Relaxed structures: amorphous SiO2/HfO2 with an oxide layer of 75% Te and 25% Ti

Each slab has the added oxide between SiO2 below and HfO2 above. Learned potentials melted, quenched and relaxed it. DFT then relaxed only its middle, for up to 12 steps.

A slab (Hf24O112Si24Te6Ti2), relaxed in r2SCAN:
168
Lattice="10.5 0 0 0 10.5 0 0 0 30" pbc="T T F"
O 6.418 1.572 5.465
O 6.151 4.342 5.49
O 4.098 6.416 5.466
O 1.29 6.825 5.51
O 8.534 3.008 5.637
O 9.166 7.465 5.61
O 7.341 9.453 5.771
O 0.769 2.7 6.036
Si 6.956 3.012 6.034
O 6.619 6.899 6.042
O 4.811 10.078 6.03
O 10.021 4.987 6.099
Si 5.498 5.743 6.098
Si 6.309 0.128 6.224
Si 10.364 6.546 6.24
Si 2.75 7.057 6.205
Si 7.791 7.989 6.324
Si 9.867 3.431 6.445
O 2.774 8.665 6.436
O 2.642 0.963 6.495
Si 3.431 10.082 6.858
Si 2.055 2.389 6.993
O 3.116 3.634 7.013
O 5.06 5.32 7.604
O 2.64 6.227 7.598
O 6.863 2.955 7.667
O 6.517 0.387 7.809
O 10.346 6.828 7.851
O 8.091 8.083 7.932
O 9.66 3.035 8.02
Si 3.524 4.917 7.957
O 3.594 10.123 8.465
O 1.585 2.335 8.551
Si 6.589 1.735 8.694
Si 9.029 7.041 8.771
O 8.13 5.674 8.945
Si 0.197 2.854 9.271
O 5.175 1.846 9.49
O 3.437 4.529 9.497
O 7.764 1.584 9.775
O 1.542 9.1 9.855
Si 3.105 9.599 9.924
O 9.397 9.945 9.902
O 9.749 7.51 10.15
O 10.312 1.708 10.306
O 0.111 4.174 10.271
O 6.068 4.405 10.273
Si 7.229 5.544 10.311
O 4.065 8.367 10.462
Si 0.021 8.921 10.45
Si 8.965 0.858 10.571
O 6.432 6.949 10.592
Si 4.498 4.443 10.713
O 3.277 0.465 10.819
Si 4.498 1.545 10.938
Si 5.011 7.34 11.331
O 8.328 5.132 11.438
O 4.103 3.061 11.487
O 4.273 5.854 11.516
Si 9.8 4.495 11.673
O 5.559 0.869 11.943
O 0.188 9.142 12.028
O 8.639 0.738 12.13
O 0.19 5.582 12.53
O 9.617 3.198 12.628
O 5.291 7.91 12.786
Te 1.922 5.745 13.327
O 1.943 7.656 13.275
Si 0.681 8.715 13.479
Si 5.78 0.927 13.55
Te 8.956 1.831 13.804
O 7.037 1.962 13.805
O 9.971 7.839 14.138
O 4.366 1.471 14.17
O 6.121 10.007 14.206
O 1.05 9.988 14.362
Ti 5.838 8.188 14.541
O 7.471 7.388 14.614
O 1.612 5.57 15.113
O 8.747 3.211 15.233
O 4.576 7.01 15.221
O 5.563 3.402 15.48
Te 3.846 2.731 15.579
Te 8.974 7.803 15.716
O 8.504 9.673 15.783
Ti 7.243 3.419 16.263
Te 1.841 10.005 16.264
O 6.06 8.871 16.527
Te 3.317 6.603 16.612
O 0.934 1.087 16.687
O 6.788 1.129 16.717
O 7.032 5.089 16.727
O 0.54 8.621 16.685
Si 7.164 10.071 16.687
O 3.88 4.88 16.893
O 4.04 1.556 16.984
O 7.065 3.167 18.215
O 4.441 6.965 18.266
O 7.534 9.737 18.257
O 2.158 9.771 18.272
O 9.777 3.247 18.531
O 1.783 3.347 18.508
Hf 5.962 4.993 18.543
O 1.826 6.575 18.483
Hf 5.647 1.577 18.584
O 9.818 6.676 18.606
O 6.983 6.791 18.606
Hf 0.554 1.608 18.683
O 4.826 10.206 18.689
O 4.678 3.318 18.762
Hf 5.918 8.471 18.85
O 10.1 10.236 18.751
Hf 0.603 8.387 18.871
Hf 0.578 4.952 19.006
O 7.256 1.354 19.946
O 2.039 1.358 20.024
Hf 8.378 3.124 20.004
Hf 3.163 3.217 20.049
Hf 3.266 10.165 20.02
O 7.285 4.864 20.109
Hf 3.195 6.693 20.09
Hf 8.388 6.719 20.071
Hf 8.537 10.198 20.054
O 2.019 8.436 20.338
O 1.998 4.969 20.44
O 4.575 5.162 20.404
O 7.276 8.534 20.39
O 4.501 1.471 20.479
O 9.777 1.535 20.496
O 9.77 4.934 20.542
O 4.564 8.377 20.476
O 9.789 8.412 20.506
O 3.39 3.215 22.165
O 8.64 3.215 22.168
O 3.39 6.717 22.165
O 8.64 6.716 22.167
O 3.391 10.215 22.164
O 8.64 10.213 22.167
O 0.667 3.212 22.367
O 5.919 3.214 22.363
O 0.668 6.712 22.365
O 5.919 6.713 22.362
O 0.669 10.213 22.364
O 5.918 10.215 22.361
Hf 4.808 1.465 22.649
Hf 4.807 4.965 22.648
Hf 4.806 8.464 22.647
Hf 10.057 1.46 22.652
Hf 10.056 4.961 22.653
Hf 10.056 8.461 22.652
Hf 2.143 3.212 23.752
Hf 7.393 3.213 23.752
Hf 2.144 6.711 23.752
Hf 7.393 6.713 23.752
Hf 2.145 10.21 23.751
Hf 7.392 10.213 23.751
O 3.441 1.464 24.121
O 8.689 1.462 24.125
O 3.439 4.964 24.12
O 8.688 4.965 24.126
O 3.44 8.464 24.123
O 8.689 8.464 24.127
O 0.998 1.461 24.177
O 6.247 1.464 24.174
O 0.998 4.962 24.18
O 6.248 4.965 24.176
O 1 8.462 24.177
O 6.248 8.464 24.174

A slab (Hf24O112Si24Te6Ti2), relaxed in r2SCAN:
168
Lattice="10.5 0 0 0 10.5 0 0 0 30" pbc="T T F"
O 2.559 4.74 5.326
O 4.433 6.752 5.339
O 5.259 4.156 5.395
O 10.474 4.151 5.662
Si 4.066 5.213 5.773
O 2.59 8.597 5.772
O 5.133 9.379 5.835
O 5.955 1.586 5.88
O 7.864 3.404 6.073
O 10.284 9.016 6.05
Si 4.122 8.143 6.178
Si 6.244 3.152 6.26
Si 1.242 4.993 6.277
O 0.971 6.608 6.309
O 7.634 10.082 6.336
Si 6.064 0.06 6.494
Si 1.165 8.214 6.48
Si 9.262 3.897 6.737
Si 8.955 9.348 6.976
O 3.843 5.244 7.372
O 9.126 5.378 7.379
O 8.441 7.936 7.55
O 5.896 3.523 7.805
O 1.379 4.453 7.829
O 4.256 7.725 7.777
O 5.434 0.229 7.993
O 9.848 2.943 7.952
O 1.408 8.662 8.013
O 6.817 6.023 8.153
Si 8.358 6.497 8.229
O 9.446 10.3 8.19
Si 3.867 6.323 8.566
Si 0.545 3.571 8.926
Si 6.134 4.733 8.867
O 2.366 6.65 9.22
Si 6.412 0.257 9.413
Si 1.332 7.961 9.439
O 4.836 5.584 9.592
Si 9.232 9.591 9.649
O 7.199 1.651 9.675
O 1.501 2.51 9.728
O 10.187 8.206 9.707
O 7.559 9.547 9.671
O 8.622 6.217 9.828
O 0.056 4.564 10.093
O 6.605 4.018 10.172
O 5.294 0.059 10.567
O 1.953 8.611 10.78
Si 9.297 5.188 10.915
O 9.819 10.436 10.867
Si 7.295 2.721 11.017
Si 1.885 2.292 11.304
O 3.238 1.418 11.443
O 8.463 3.942 11.485
Si 4.816 1.066 11.737
O 5.785 2.372 11.824
O 2.499 6.23 11.893
O 8.242 1.658 11.983
Te 3.782 4.872 12.037
Si 9.671 0.941 12.138
O 0.583 1.787 12.118
O 2.299 3.688 12.106
O 9.86 6.068 12.174
Si 2.288 7.834 12.155
O 3.718 8.38 12.595
O 4.879 0.231 13.127
O 1.007 7.915 13.152
Si 10.158 7.032 13.434
O 9.622 0.121 13.547
Si 4.642 9.195 13.637
O 8.826 7.929 13.719
Te 7.817 9.542 13.691
O 4.094 5.184 13.848
O 6.058 8.466 13.866
O 10.372 6.156 14.804
O 3.676 9.269 14.921
O 5.447 3.292 15.358
O 7.722 9.771 15.531
Te 3.684 4.316 15.64
Te 0.878 1.141 15.897
O 2.354 5.905 16.069
O 4.912 0.572 16.361
Te 6.746 5.367 16.434
O 4.824 5.678 16.416
Si 3.754 9.921 16.379
Te 0.553 5.957 16.606
O 10.139 10.495 16.596
O 2.347 0.209 16.661
Ti 5.587 2.165 16.804
O 0.603 2.5 17.132
O 7.414 1.755 17.15
O 7.292 6.905 17.29
O 0.376 7.672 17.254
Hf 8.259 10.413 17.347
O 3.993 3.077 17.381
O 4.044 8.783 17.448
O 6.529 4.134 17.861
O 6.669 9.754 18.549
O 9.147 9.098 18.837
O 9.097 1.205 18.972
O 5.548 1.76 18.993
O 9.196 3.802 18.959
O 1.995 6.517 18.979
O 2.058 1.268 19.137
Hf 7.53 2.657 19.14
O 1.992 3.813 19.072
Hf 3.615 7.834 19.108
O 1.887 8.972 19.131
O 9.188 6.649 19.176
O 5.527 6.944 19.2
Hf 7.442 7.841 19.242
Hf 0.363 2.612 19.294
Hf 3.618 2.576 19.322
Ti 0.334 7.881 19.362
O 4.064 9.405 20.336
Hf 5.757 0.079 20.387
O 4.056 4.176 20.45
O 7.182 4.174 20.491
Hf 2.057 5.247 20.535
Hf 9.1 5.201 20.533
Hf 5.59 5.482 20.597
Hf 2.094 10.399 20.556
Hf 9.091 10.401 20.584
O 0.313 4.088 20.837
O 0.24 9.246 20.8
O 7.385 1.419 20.901
O 7.34 9.289 20.858
O 0.299 1.325 20.973
O 3.863 1.336 20.998
O 3.738 6.646 21.004
O 7.378 6.64 20.993
O 0.416 6.65 20.956
O 2.097 0.237 22.649
O 5.596 0.238 22.649
O 9.099 0.237 22.649
O 2.096 5.488 22.647
O 5.597 5.489 22.648
O 9.098 5.488 22.646
O 2.097 2.763 22.841
O 5.597 2.764 22.843
O 9.095 2.764 22.841
O 2.096 8.015 22.839
O 5.597 8.015 22.842
O 9.096 8.014 22.841
Hf 0.345 1.648 23.131
Hf 3.846 1.648 23.132
Hf 7.346 1.649 23.132
Hf 0.346 6.899 23.129
Hf 3.846 6.899 23.13
Hf 7.346 6.899 23.13
Hf 2.097 4.234 24.23
Hf 5.597 4.235 24.23
Hf 9.097 4.235 24.23
Hf 2.097 9.484 24.231
Hf 5.598 9.485 24.232
Hf 9.098 9.484 24.232
O 0.347 0.279 24.606
O 3.846 0.278 24.607
O 7.346 0.277 24.606
O 0.345 5.529 24.604
O 3.846 5.529 24.604
O 7.348 5.528 24.603
O 0.346 3.087 24.653
O 3.847 3.087 24.656
O 7.346 3.087 24.659
O 0.347 8.336 24.655
O 3.846 8.337 24.656
O 7.347 8.336 24.657

A slab (Hf24O112Si24Te6Ti2), relaxed in r2SCAN:
168
Lattice="10.5 0 0 0 10.5 0 0 0 30" pbc="T T F"
O 8.712 0.802 5.393
O 0.924 1.578 5.508
O 3.072 6.178 5.549
O 3.571 0.845 5.56
O 9.361 3.34 5.635
O 2.744 3.464 5.649
O 8.337 8.736 5.835
O 6.132 10.405 5.792
Si 9.87 1.815 5.973
O 0.664 5.128 5.957
O 8.807 6.131 6.045
O 4.128 8.732 6.019
Si 2.43 1.911 6.077
Si 7.721 10.218 6.137
Si 2.249 4.91 6.197
Si 4.583 10.281 6.318
Si 9.651 4.77 6.379
Si 3.612 7.319 6.605
Si 8.448 7.494 6.875
O 4.711 6.505 7.484
O 9.931 1.533 7.577
O 7.008 7.413 7.569
O 2.352 7.602 7.615
O 2.51 1.845 7.704
O 7.852 10.403 7.749
O 2.392 4.998 7.822
O 4.439 0.126 7.921
O 9.295 4.494 7.952
O 7.606 2.42 8.245
O 9.434 7.773 8.153
O 6.715 4.896 8.333
Si 6.062 6.389 8.344
Si 8.604 1.15 8.43
Si 3.667 1.329 8.723
Si 7.96 3.932 8.704
Si 2.115 6.365 8.654
O 4.771 2.489 9.099
O 0.627 6.241 9.257
Si 10.044 7.373 9.582
O 3.056 6.569 9.942
O 5.955 6.983 9.852
O 8.805 0.653 9.954
O 2.709 1.253 10.062
O 0.48 3.167 10.295
O 8.391 3.737 10.269
O 0.267 8.595 10.35
Si 4.566 3.313 10.508
O 3.017 3.776 10.513
O 5.405 4.646 10.495
O 8.871 6.847 10.572
Si 1.956 2.592 10.745
Te 7.538 9.806 10.778
O 6.516 0.808 11.207
Si 5.707 6.063 11.167
Si 9.672 3.474 11.251
Si 2.93 6.866 11.525
O 0.84 0.177 11.746
O 2.514 8.45 11.709
Si 1.006 9.095 11.719
O 4.931 2.583 11.91
Si 8.571 6.146 12.02
O 7.002 5.796 12.077
O 4.457 6.604 12.053
O 9.573 4.865 12.155
O 6.279 8.73 12.163
O 8.732 9.749 12.215
O 9.715 2.26 12.344
O 1.834 2.375 12.335
O 1.887 5.937 12.311
Si 5.669 1.295 12.543
Si 0.587 1.435 12.757
O 4.476 0.21 12.873
O 0.315 8.562 13.096
O 8.735 7.189 13.245
Si 9.216 8.736 13.43
Te 4.965 8.97 13.507
O 6.611 1.454 13.816
Te 1.192 5.88 14.167
O 0.715 0.982 14.262
O 1.922 4.244 14.623
O 8.809 9.438 14.787
O 2.462 7.061 14.87
O 5.998 9.449 14.943
Hf 7.425 0.408 15.497
Te 5.661 3.558 15.541
O 9.136 1.452 15.903
O 3.955 3.045 16.012
Te 0.258 0.553 16.104
O 6.479 2.102 16.522
O 6.139 5.023 16.575
O 0.843 5.7 16.602
Hf 2.231 3.976 16.724
O 1.299 1.97 16.776
Ti 2.19 6.93 16.881
O 3.385 5.541 17.011
O 1.348 8.574 17.005
Te 9.117 6.593 17.055
O 7.27 10.258 17.325
O 7.407 7.281 17.572
O 8.6 4.946 17.796
O 10.367 0.246 18.524
O 2.931 3.296 18.534
O 0.391 3.646 18.543
O 5.053 0.085 18.562
Hf 6.384 5.554 18.564
O 5.208 7.267 18.627
O 9.943 7.355 18.593
O 2.35 0.119 18.71
Hf 6.491 1.608 18.666
O 5.754 3.594 18.797
O 2.342 7.134 18.843
Hf 6.466 8.971 18.751
Hf 1.377 1.921 19.032
Hf 1.195 8.932 18.995
O 8.26 2.286 19.37
O 7.306 0.056 19.82
Hf 9.416 3.962 19.776
O 7.873 5.507 20.042
Hf 4.146 3.459 20.099
O 7.708 8.109 20.068
Hf 3.791 0.129 20.162
Hf 9.191 0.388 20.151
Hf 3.873 7.327 20.153
O 4.817 5.429 20.439
Ti 9.057 7.04 20.354
O 5.306 1.827 20.532
O 2.747 1.909 20.546
O 2.62 8.946 20.523
O 10.474 1.994 20.605
O 5.156 8.936 20.576
O 10.282 9.007 20.574
O 10.384 5.538 20.662
O 4.003 0.202 22.268
O 9.255 0.196 22.267
O 4.003 3.69 22.259
O 9.258 3.708 22.259
O 4.009 7.179 22.265
O 9.261 7.207 22.258
O 6.532 3.699 22.447
O 6.534 7.195 22.448
O 1.281 0.198 22.473
O 6.527 0.2 22.463
O 1.28 3.701 22.461
O 1.288 7.202 22.458
Hf 5.411 1.95 22.749
Hf 5.412 5.445 22.743
Hf 0.168 5.454 22.744
Hf 5.42 8.944 22.747
Hf 0.169 1.951 22.752
Hf 0.168 8.948 22.756
Hf 7.999 0.2 23.847
Hf 2.752 3.697 23.848
Hf 7.997 3.703 23.839
Hf 8.002 7.198 23.84
Hf 2.753 0.197 23.857
Hf 2.751 7.193 23.85
O 4.042 1.95 24.225
O 9.288 1.957 24.213
O 4.042 5.436 24.219
O 9.289 5.457 24.21
O 4.044 8.94 24.213
O 9.291 8.949 24.223
O 1.601 1.951 24.282
O 6.849 1.956 24.272
O 6.847 5.45 24.269
O 1.599 5.451 24.277
O 1.603 8.943 24.287
O 6.853 8.946 24.271

A slab (Hf24O112Si24Te6Ti2), relaxed in r2SCAN:
168
Lattice="10.5 0 0 0 10.5 0 0 0 30" pbc="T T F"
O 4.519 5.859 5.332
O 4.384 8.617 5.433
O 6.736 7.377 5.471
O 4.951 3.143 5.666
O 8.844 5.83 5.809
O 5.227 0.574 5.868
Si 5.155 7.275 5.855
O 8.979 3.137 6.008
O 2.621 10.382 6.12
O 0.638 4.596 6.265
Si 4.517 4.554 6.323
Si 4.161 9.939 6.34
Si 8.043 7.101 6.405
O 8.569 0.456 6.514
Si 9.541 4.578 6.524
O 9.036 8.365 6.468
O 1.422 2.11 6.575
Si 5.426 1.963 6.683
Si 8.461 1.982 7.03
O 3.075 4.313 7.016
Si 1.624 3.633 7.13
Si 1.598 0.597 7.156
O 6.899 2.22 7.249
Si 9.264 9.726 7.304
O 0.322 10.137 7.349
O 5.689 4.797 7.43
O 5.017 7.252 7.481
O 7.51 6.721 7.903
O 4.508 1.939 8.037
O 4.37 9.854 7.979
O 9.303 4.631 8.158
Si 6.006 6.187 8.202
O 9.339 2.092 8.411
O 2.257 0.732 8.635
O 1.1 3.578 8.683
Si 3.866 0.668 8.821
O 8.564 9.489 8.771
Si 10.008 3.449 9.043
O 5.707 6.141 9.75
O 4.212 0.563 10.393
Si 8.569 9.276 10.374
O 9.749 3.52 10.631
O 7.975 7.778 10.678
O 0.196 1.113 10.906
O 5.184 3.984 11.093
O 10.038 9.168 11.11
O 7.67 10.432 11.056
Si 5.873 5.441 11.178
O 2.09 9.747 11.231
O 7.478 5.224 11.463
Si 3.639 10.069 11.545
O 4.468 8.698 11.576
Si 10.039 2.338 11.736
Te 8.874 6.459 11.742
Si 0.632 10.247 11.675
O 5.126 6.334 12.267
O 8.698 1.861 12.499
O 2.745 4.436 12.477
Si 7.683 0.578 12.566
Te 4.36 3.295 12.705
O 0.651 2.826 12.768
Si 4.421 7.646 12.821
O 3.707 0.227 13.039
O 6.224 1.192 12.989
O 0.606 0.078 13.252
O 8.198 7.056 13.32
O 2.888 7.462 13.32
Si 1.464 4.059 13.402
O 8.102 9.916 13.589
O 0.344 5.203 13.699
O 5.379 4.163 13.892
O 0.25 7.864 13.933
O 5.305 8.295 14.012
Te 5.027 0.448 14.433
Si 1.777 7.835 14.454
Hf 8.881 8.435 14.694
O 1.962 3.841 14.923
Si 0.88 10.438 14.877
O 4.082 1.939 15
O 2.078 9.327 15.048
O 9.989 9.9 15.53
Ti 0.684 5.381 15.556
Si 5.566 8.012 15.633
O 1.262 1.284 15.65
O 1.9 6.72 15.669
O 7.193 8.088 15.8
O 9.526 6.414 16.013
O 4.868 6.619 16.006
O 4.788 9.301 16.286
Hf 2.587 2.521 16.632
O 7.854 4.226 16.557
O 7.244 1.609 16.671
Te 9.146 1.527 16.875
Te 6.092 3.293 16.933
O 0.687 4.266 16.98
O 3.753 4.09 17.135
Te 8.168 6.013 17.298
O 3.585 1.016 17.44
Hf 4.098 5.987 17.756
O 9.122 0.026 17.953
O 5.954 4.982 18.068
Hf 4.004 9.721 18.144
O 5.096 7.795 18.313
O 9.348 2.675 18.393
O 2.361 8.725 18.624
O 1.852 2.708 18.735
O 9.276 5.31 18.724
O 2.212 5.961 18.664
O 5.962 2.642 18.813
O 9.11 7.955 18.788
Hf 0.776 4.548 18.988
O 5.512 10.06 19.492
Hf 9.203 9.738 19.785
O 4.475 6.015 19.954
Hf 5.797 4.528 20.098
Hf 2.045 7.503 20.141
O 0.177 0.782 20.218
O 3.407 0.876 20.222
Hf 5.704 7.827 20.186
O 7.825 0.764 20.309
Hf 5.447 1.365 20.339
Ti 1.812 1.726 20.314
Hf 9.053 2.291 20.334
O 7.111 6.154 20.279
O 0.484 6.012 20.447
Hf 9.088 6.781 20.355
O 0.433 3.317 20.742
O 0.282 8.574 20.726
O 4.348 3.277 20.798
O 7.467 3.459 20.831
O 3.853 8.425 20.825
O 7.654 8.61 20.773
O 2.206 2.076 22.422
O 5.699 2.074 22.423
O 9.193 2.074 22.424
O 2.203 7.332 22.397
O 5.696 7.327 22.401
O 9.195 7.329 22.398
O 2.203 4.602 22.607
O 5.698 4.6 22.617
O 9.199 4.599 22.612
O 2.205 9.859 22.595
O 5.708 9.857 22.598
O 9.203 9.857 22.596
Hf 0.451 3.488 22.904
Hf 3.95 3.484 22.909
Hf 7.448 3.486 22.91
Hf 0.454 8.742 22.875
Hf 3.955 8.74 22.877
Hf 7.453 8.739 22.879
Hf 2.206 0.818 23.999
Hf 5.705 0.818 24.002
Hf 9.203 0.818 24.001
Hf 2.202 6.08 23.986
Hf 5.699 6.08 23.993
Hf 9.2 6.08 23.988
O 0.45 7.372 24.347
O 0.452 2.113 24.374
O 3.952 2.112 24.383
O 7.448 2.114 24.384
O 0.453 4.933 24.422
O 3.947 4.93 24.429
O 7.451 4.933 24.427
O 3.948 7.372 24.354
O 7.448 7.372 24.356
O 0.455 10.17 24.413
O 3.956 10.168 24.413
O 7.457 10.169 24.418

A slab (Hf24O112Si24Te6Ti2), relaxed in r2SCAN:
168
Lattice="10.5 0 0 0 10.5 0 0 0 30" pbc="T T F"
O 10.41 6.859 5.343
O 7.79 6.24 5.353
O 4.939 6.402 5.404
O 6.233 4.165 5.578
O 9.533 4.225 5.683
O 2.525 7.428 5.728
O 0.733 9.463 5.714
O 2.498 0.951 5.893
Si 6.339 5.727 5.908
Si 9.263 5.832 5.935
O 10.414 1.648 5.999
O 7.831 2.153 5.975
O 5.089 1.95 6.137
Si 0.988 7.881 6.063
Si 1.001 0.464 6.341
Si 6.422 2.822 6.445
Si 9.294 2.764 6.409
Si 3.802 6.824 6.52
Si 3.625 1.691 6.804
O 2.949 3.075 7.291
O 6.349 5.993 7.515
O 4.55 7.909 7.485
O 3.467 5.588 7.553
O 9.305 6.053 7.56
O 0.857 7.606 7.666
O 0.977 0.293 7.946
O 1.061 4.887 7.902
O 3.947 0.714 8.038
O 9.174 3.035 8.032
O 6.599 3.22 8.032
O 7.126 8.416 7.989
Si 2.572 4.368 8.165
Si 5.906 7.375 8.22
Si 0.24 6.236 8.295
O 9.079 9.995 8.678
O 6.504 0.295 8.783
Si 7.905 3.385 9.009
Si 7.565 9.588 9.008
Si 0.055 10.413 9.193
Si 4.966 0.55 9.261
O 2.695 3.956 9.743
O 8.064 4.822 9.806
O 5.663 7.169 9.802
O 0.303 6.4 9.877
O 10.4 1.228 10.107
O 0.789 9.283 10.091
O 4.444 9.782 10.122
O 7.787 2.318 10.211
O 4.851 1.812 10.262
O 7.432 9.001 10.53
Si 6.44 7.818 11.076
Si 2.37 3.753 11.34
Si 8.148 5.279 11.39
Si 0.512 6.196 11.472
Si 0.115 1.455 11.683
O 7.3 6.617 11.723
Si 1.148 9.122 11.669
Si 4.194 9.532 11.701
Si 7.731 2.483 11.82
O 1.221 2.65 11.757
O 1.788 5.221 11.803
Si 4.782 1.931 11.891
O 9.656 5.464 11.932
O 2.731 8.934 11.941
O 3.748 3.201 12.072
O 0.57 7.677 12.14
O 5.358 8.466 12.115
O 0.616 0.031 12.341
O 9.154 1.848 12.335
O 7.59 4.035 12.25
O 6.346 1.859 12.36
O 4.173 0.497 12.477
O 4.9 2.176 14.611
O 5.256 9.818 14.94
Ti 4.018 0.655 15.034
O 2.996 4.921 15.217
Te 4.615 5.817 15.317
O 2.283 10.415 15.28
Te 9.537 1.889 15.36
O 9.139 0.1 15.566
O 7.897 2.753 15.796
O 0.195 8.425 15.832
O 5.643 4.476 16.114
Hf 5.95 2.512 16.328
O 7.611 8.546 16.446
Te 1.926 9.059 16.617
O 4.273 1.092 16.783
O 0.114 2.087 16.837
O 4.237 6.841 16.806
Te 5.99 9.453 16.754
O 6.883 0.643 16.858
Te 1.744 4.311 16.892
O 0.919 5.983 16.9
Ti 9.402 9.155 16.865
O 0.622 10.044 17.581
O 3.142 4.586 18.221
O 9.529 7.871 18.361
O 5.746 2.442 18.468
O 2.915 9.798 18.47
O 0.778 4.177 18.617
O 8.932 10.332 18.571
O 2.155 1.975 18.736
Hf 0.257 1.281 18.838
O 9.031 2.351 18.809
O 5.746 5.146 18.778
O 2.17 7.283 18.821
O 5.629 7.673 18.798
O 9.04 5.255 18.919
Hf 0.321 6.337 18.941
O 5.723 10.355 18.92
Hf 3.947 1.064 18.964
Hf 4.014 6.412 18.953
Te 7.335 6.374 18.971
Hf 7.388 1.177 19.119
Hf 2.139 3.658 20.177
Hf 2.22 8.873 20.238
Hf 9.287 9.043 20.194
Hf 5.62 3.768 20.252
Hf 9.257 3.753 20.277
O 7.563 7.866 20.342
O 3.962 2.579 20.384
Hf 5.647 8.965 20.351
O 7.336 2.688 20.536
O 0.39 7.836 20.492
O 0.467 10.387 20.455
O 0.409 2.545 20.559
O 3.853 5.136 20.64
O 3.93 7.824 20.577
O 0.498 5.177 20.73
O 7.307 5.276 20.676
O 3.889 10.397 20.709
O 7.498 10.416 20.731
O 2.175 4.04 22.356
O 5.673 4.039 22.356
O 9.174 4.04 22.357
O 2.172 9.29 22.357
O 5.675 9.29 22.359
O 9.174 9.29 22.359
O 2.178 6.565 22.549
O 2.175 1.315 22.552
O 5.677 1.314 22.552
O 9.174 1.314 22.556
O 5.674 6.564 22.552
O 9.175 6.563 22.555
Hf 0.425 0.2 22.843
Hf 3.925 0.202 22.841
Hf 7.425 0.2 22.846
Hf 0.426 5.451 22.84
Hf 3.925 5.45 22.841
Hf 7.424 5.451 22.841
Hf 2.176 2.787 23.939
Hf 5.676 2.785 23.939
Hf 9.175 2.786 23.941
Hf 2.177 8.035 23.939
Hf 5.674 8.035 23.942
Hf 9.176 8.035 23.942
O 0.426 4.077 24.31
O 3.925 4.079 24.312
O 7.421 4.078 24.311
O 0.425 9.325 24.314
O 3.921 9.329 24.311
O 7.424 9.328 24.317
O 0.426 1.638 24.366
O 3.926 1.639 24.366
O 7.424 1.638 24.37
O 0.428 6.886 24.365
O 3.926 6.888 24.368
O 7.423 6.889 24.366
